Relaxed structures: Nb2S

Films of Nb2S with (100) faces were cut to different thicknesses. Each has the bulk's composition, and bare surfaces. The in-plane lattice was held at the bulk's, and all atoms relaxed.

Nb2S (P4/nmm), relaxed in r2SCAN (VASP):
{"group": "P4/nmm", "origin": 2, "cell": {"a": 3.342, "c": 9.41}, "sites": [["Nb", "2c", 0.25, 0.25, 0.2656], ["Nb", "2c", 0.25, 0.25, 0.9185], ["S", "2c", 0.25, 0.25, 0.6359]]}

Nb2S (P4/nmm), relaxed in PBEsol (VASP):
{"group": "P4/nmm", "origin": 2, "cell": {"a": 3.308, "c": 9.039}, "sites": [["Nb", "2c", 0.25, 0.25, 0.2762], ["Nb", "2c", 0.25, 0.25, 0.9158], ["S", "2c", 0.25, 0.25, 0.6227]]}

The (100) surface of Nb2S (P4/nmm), 5.0 Å film, relaxed in r2SCAN (VASP):
9
Lattice="3.3418 0 0 0 9.4046 0 0 0 16.3306" pbc="T T F"
S 0 6.14 6.331
Nb 0 8.488 6.738
Nb 0 2.449 6.936
Nb 1.671 0.641 8.165
S 1.671 3.903 8.165
Nb 1.671 6.583 8.165
Nb 0 2.449 9.394
Nb 0 8.488 9.593
S 0 6.14 10

The (100) surface of Nb2S (P4/nmm), 5.0 Å film, relaxed in PBEsol (VASP):
9
Lattice="3.3085 0 0 0 9.0395 0 0 0 16.3306" pbc="T T F"
S 0 5.825 6.342
Nb 0 8.187 6.729
Nb 0 2.4 6.893
Nb 1.654 0.657 8.165
S 1.654 3.748 8.165
Nb 1.654 6.294 8.165
Nb 0 2.4 9.437
Nb 0 8.187 9.601
S 0 5.825 9.988

The (100) surface of Nb2S (P4/nmm), 6.7 Å film, relaxed in r2SCAN (VASP):
12
Lattice="3.3418 0 0 0 9.4046 0 0 0 17.9958" pbc="T T F"
S 0 6.46 6.422
Nb 0 8.906 6.424
Nb 0 2.148 6.627
S 1.671 3.413 8.068
Nb 1.671 0.77 8.225
Nb 1.671 6.866 8.19
Nb 0 2.539 9.806
Nb 0 8.635 9.771
S 0 5.991 9.927
Nb 1.671 7.257 11.369
Nb 1.671 0.499 11.572
S 1.671 2.945 11.574

The (100) surface of Nb2S (P4/nmm), 6.7 Å film, relaxed in PBEsol (VASP):
12
Lattice="3.3085 0 0 0 9.0395 0 0 0 17.9958" pbc="T T F"
S 0 6.122 6.434
Nb 0 8.537 6.481
Nb 0 2.192 6.658
S 1.654 3.46 8.023
Nb 1.654 0.777 8.238
Nb 1.654 6.445 8.222
Nb 0 2.595 9.774
Nb 0 8.262 9.757
S 0 5.579 9.972
Nb 1.654 6.848 11.338
Nb 1.654 0.502 11.515
S 1.654 2.918 11.562

The (100) surface of Nb2S (P4/nmm), 8.3 Å film, relaxed in r2SCAN (VASP):
15
Lattice="3.3418 0 0 0 9.4046 0 0 0 19.6611" pbc="T T F"
S 0 6.448 6.42
Nb 0 8.869 6.39
Nb 0 2.065 6.661
S 1.671 3.364 8.071
Nb 1.671 0.689 8.241
Nb 1.671 6.837 8.191
Nb 0 2.565 9.831
S 0 5.856 9.831
Nb 0 8.528 9.831
Nb 1.671 0.689 11.42
Nb 1.671 6.837 11.47
S 1.671 3.364 11.59
Nb 0 2.065 13
S 0 6.448 13.242
Nb 0 8.869 13.271

The (100) surface of Nb2S (P4/nmm), 8.3 Å film, relaxed in PBEsol (VASP):
15
Lattice="3.3085 0 0 0 9.0395 0 0 0 19.6611" pbc="T T F"
S 0 6.08 6.415
Nb 0 8.488 6.478
Nb 0 2.094 6.714
S 1.654 3.407 8.064
Nb 1.654 6.432 8.194
Nb 1.654 0.702 8.274
Nb 0 2.605 9.831
S 0 5.477 9.831
Nb 0 8.153 9.831
Nb 1.654 0.702 11.387
Nb 1.654 6.432 11.467
S 1.654 3.407 11.598
Nb 0 2.094 12.947
S 0 6.08 13.246
Nb 0 8.488 13.183
